Relaxed structures: C2/m ZnV2O6(001) on I41/a BaAu2O4(110)

3 cells of ZnV2O6(001) on 1 of BaAu2O4(110), with [130] along [1-11]; the film is strained by −1.3% and −1.9% in the plane and +2.7% along its normal. The learned potential PET-MAD placed the film on the substrate, for up to three pairs of terminations. DFT then relaxed up to 6 Å on each side of the interface, with the rest of the substrate held and the rest of the film rigid, and the same atoms of each slab alone.

The interface (16 Au, 8 Ba, 104 O, 24 V and 12 Zn atoms), relaxed in r2SCAN+rVV10:
164
Lattice="6.8618 0 0 -0.8444 6.8096 0 0 0 57.6" pbc="T T F"
Au 3.118 5.536 6.956
O 4.767 0.606 7.059
O 3.661 3.666 7.188
Ba 6.115 3.21 7.586
O 1.512 4.972 8.063
O 5.948 5.922 8.239
Au 0.81 6.715 8.815
Au 4.301 6.786 8.964
O 0.833 1.652 9.369
O 3.366 0.697 9.587
Ba 2.927 3.365 9.839
O 5.728 3.297 10.306
O 4.402 5.716 10.671
Au 6.641 1.679 11.085
Au 6.224 5.074 11.13
O 1.195 4.465 11.665
O 0.711 0.069 11.858
Ba 3.431 0 12.23
O 3.007 2.678 12.616
O 5.55 1.673 12.777
Au 1.293 3.405 13.366
Au 4.724 3.405 13.366
O 3.898 5.136 13.956
O -0.42 4.132 14.117
Ba 0 0 14.502
O 1.865 6.718 14.888
O 1.4 2.309 15.049
Au 3.22 1.702 15.638
Au 2.798 5.107 15.638
O 5.04 1.096 16.228
O 3.73 3.496 16.389
Ba -0.422 3.405 16.774
O 6.015 6.082 17.16
O 1.697 5.078 17.32
Au 1.715 0 17.91
Au 5.146 0 17.91
O 0.889 1.732 18.5
O 3.433 0.727 18.66
Ba 3.013 3.407 19.003
O 5.703 3.291 19.422
O 4.36 5.717 19.599
Au 6.638 1.663 20.163
Au 6.185 5.103 20.164
O 1.158 4.558 20.682
O 0.679 0.06 20.952
Ba 3.355 0.001 21.27
O 2.985 2.625 21.557
O 5.531 1.555 21.795
Au 1.228 3.328 22.245
Au 4.662 3.189 22.544
O -0.463 4.048 23.087
O 1.492 2.021 23.652
O 3.539 4.302 23.793
Ba 5.942 6.622 23.971
Au 2.884 2.681 24.849
O 2.312 0.998 25.734
O 6.372 1.564 25.889
O 4.254 3.245 26.319
O 2.34 5.371 26.487
O -0.311 5.879 26.474
V 1.091 6.614 26.892
V 5.416 2.006 27.128
V 3.117 4.151 27.406
O 4.557 0.683 27.668
O 2.002 3.072 27.904
O 1.9 0.279 28.534
O 6.225 2.731 28.475
O 3.929 4.816 28.708
Zn 1.162 2.041 29.284
Zn 4.005 0.068 29.42
Zn 5.724 4.47 29.493
O 3.523 1.992 30.076
O 0.77 4.394 30.062
O 5.231 6.536 30.085
O 0.756 1.594 31.108
O 2.504 6.099 31.081
O 5.067 3.833 31.223
V 6.565 0.358 31.545
V 3.973 2.611 31.541
V 1.405 4.912 31.507
O 5.13 1.312 32.125
O 2.527 3.59 32.072
O 0.017 5.904 32.147
O 2.906 1.399 32.878
O 0.337 3.669 32.878
O 4.63 5.939 32.878
V 4.051 0.108 33.463
V 1.483 2.378 33.463
V 5.776 4.648 33.463
O 0.389 1.184 33.868
O 4.682 3.454 33.868
O 2.113 5.724 33.868
O 4.59 0.672 34.944
O 2.022 2.942 34.944
O -0.547 5.211 34.944
Zn 6.632 0.436 35.597
Zn 4.064 2.706 35.597
Zn 1.495 4.976 35.597
O 1.815 0.225 36.248
O 6.108 2.495 36.248
O 3.539 4.765 36.248
O 3.445 1.978 37.335
O 0.876 4.247 37.335
O 5.169 6.517 37.335
V 2.348 0.78 37.731
V -0.221 3.05 37.731
V 4.072 5.32 37.731
O 0.927 1.761 38.319
O 5.22 4.031 38.319
O 2.651 6.301 38.319
O 5.547 1.8 39.035
O 2.978 4.07 39.035
O 0.41 6.34 39.035
V 6.693 0.509 39.62
V 4.124 2.779 39.62
V 1.555 5.048 39.62
O 3.03 1.585 40.025
O 0.462 3.855 40.025
O 4.755 6.125 40.025
O 0.37 1.072 41.101
O 4.663 3.342 41.101
O 2.094 5.612 41.101
Zn 2.412 0.837 41.754
Zn -0.157 3.107 41.754
Zn 4.136 5.376 41.754
O 4.456 0.626 42.405
O 1.887 2.896 42.405
O 6.18 5.166 42.405
O 1.793 0.108 43.492
O 6.086 2.378 43.492
O 3.517 4.648 43.492
V 4.989 1.181 43.887
V 2.421 3.451 43.887
V -0.148 5.721 43.887
O 3.568 2.162 44.476
O 1 4.432 44.476
O 5.293 6.702 44.476
O 1.327 2.201 45.192
O 5.62 4.471 45.192
O 3.051 6.74 45.192
V 2.477 0.913 45.787
V -0.092 3.183 45.787
V 4.201 5.453 45.787
O 5.693 1.972 46.203
O 3.125 4.242 46.203
O 0.556 6.512 46.203
O 3.019 1.529 47.229
O 0.45 3.798 47.229
O 4.743 6.068 47.229
Zn 5.083 1.276 47.931
Zn 2.514 3.546 47.931
Zn -0.055 5.815 47.931
O 0.215 0.948 48.686
O 4.508 3.218 48.686
O 1.939 5.488 48.686
O 4.413 0.523 49.612
O 1.844 2.793 49.612
O 6.137 5.063 49.612
V 0.812 1.624 50.094
V 5.105 3.894 50.094
V 2.536 6.164 50.094
O 1.944 0.312 50.762
O 6.237 2.582 50.762
O 3.668 4.852 50.762

The strained slab of C2/m ZnV2O6(001) alone (72 O, 24 V and 12 Zn atoms), relaxed in r2SCAN+rVV10:
108
Lattice="6.8618 0 0 -0.8444 6.8096 0 0 0 38.4" pbc="T T F"
O 0.147 0.879 7.122
O 4.441 3.149 7.122
O 1.872 5.419 7.122
V 5.56 1.827 7.782
V 2.991 4.096 7.781
V 0.422 6.366 7.781
O 4.523 0.653 8.248
O 1.954 2.923 8.248
O -0.615 5.193 8.248
O 1.854 0.222 9.197
O 6.147 2.491 9.197
O 3.578 4.761 9.197
Zn 1.295 2.178 9.939
Zn 5.588 4.448 9.939
Zn 3.019 6.718 9.939
O 3.351 1.918 10.625
O 0.781 4.188 10.625
O 5.075 6.458 10.625
O 0.679 1.481 11.662
O 4.972 3.751 11.662
O 2.403 6.021 11.663
V 6.466 0.268 12.069
V 3.897 2.538 12.069
V 1.328 4.808 12.069
O 5.04 1.242 12.655
O 2.471 3.512 12.655
O -0.097 5.782 12.655
O 2.811 1.302 13.406
O 0.242 3.571 13.406
O 4.536 5.841 13.406
V 3.957 0.01 13.991
V 1.388 2.28 13.991
V 5.681 4.55 13.991
O 0.294 1.087 14.396
O 4.588 3.357 14.396
O 2.019 5.627 14.396
O 4.496 0.574 15.472
O 1.927 2.844 15.472
O 6.22 5.114 15.472
Zn 6.538 0.338 16.125
Zn 3.969 2.608 16.125
Zn 1.4 4.878 16.125
O 1.72 0.128 16.776
O 6.013 2.398 16.776
O 3.444 4.667 16.776
O 3.35 1.88 17.863
O 0.781 4.15 17.863
O 5.074 6.42 17.863
V 2.254 0.683 18.258
V -0.315 2.953 18.258
V 3.978 5.222 18.258
O 0.833 1.664 18.847
O 5.125 3.933 18.847
O 2.557 6.203 18.847
O 5.453 1.702 19.563
O 2.884 3.972 19.563
O 0.315 6.242 19.563
V 6.598 0.411 20.148
V 4.03 2.681 20.148
V 1.461 4.951 20.148
O 2.936 1.488 20.553
O 0.367 3.757 20.553
O 4.66 6.027 20.553
O 0.276 0.975 21.629
O 4.569 3.245 21.629
O 2 5.514 21.629
Zn 2.317 0.739 22.282
Zn -0.251 3.009 22.282
Zn 4.042 5.279 22.282
O 4.362 0.528 22.933
O 1.793 2.798 22.933
O 6.086 5.068 22.933
O 1.699 0.011 24.02
O 5.992 2.281 24.02
O 3.423 4.551 24.02
V 4.895 1.083 24.415
V 2.326 3.353 24.415
V -0.242 5.623 24.415
O 3.474 2.064 25.003
O 0.905 4.334 25.003
O 5.198 6.604 25.003
O 1.232 2.103 25.72
O 5.525 4.373 25.72
O 2.956 6.643 25.72
V 2.382 0.816 26.315
V -0.187 3.086 26.315
V 4.106 5.356 26.315
O 5.599 1.875 26.731
O 3.03 4.145 26.731
O 0.462 6.415 26.731
O 2.924 1.431 27.756
O 0.356 3.701 27.756
O 4.649 5.971 27.756
Zn 4.988 1.178 28.459
Zn 2.419 3.448 28.459
Zn -0.149 5.718 28.459
O 0.12 0.85 29.214
O 4.413 3.12 29.214
O 1.845 5.39 29.214
O 4.318 0.425 30.139
O 1.75 2.695 30.139
O 6.043 4.965 30.139
V 0.718 1.527 30.622
V 5.01 3.796 30.622
V 2.442 6.066 30.622
O 1.85 0.215 31.29
O 6.143 2.485 31.29
O 3.574 4.755 31.29
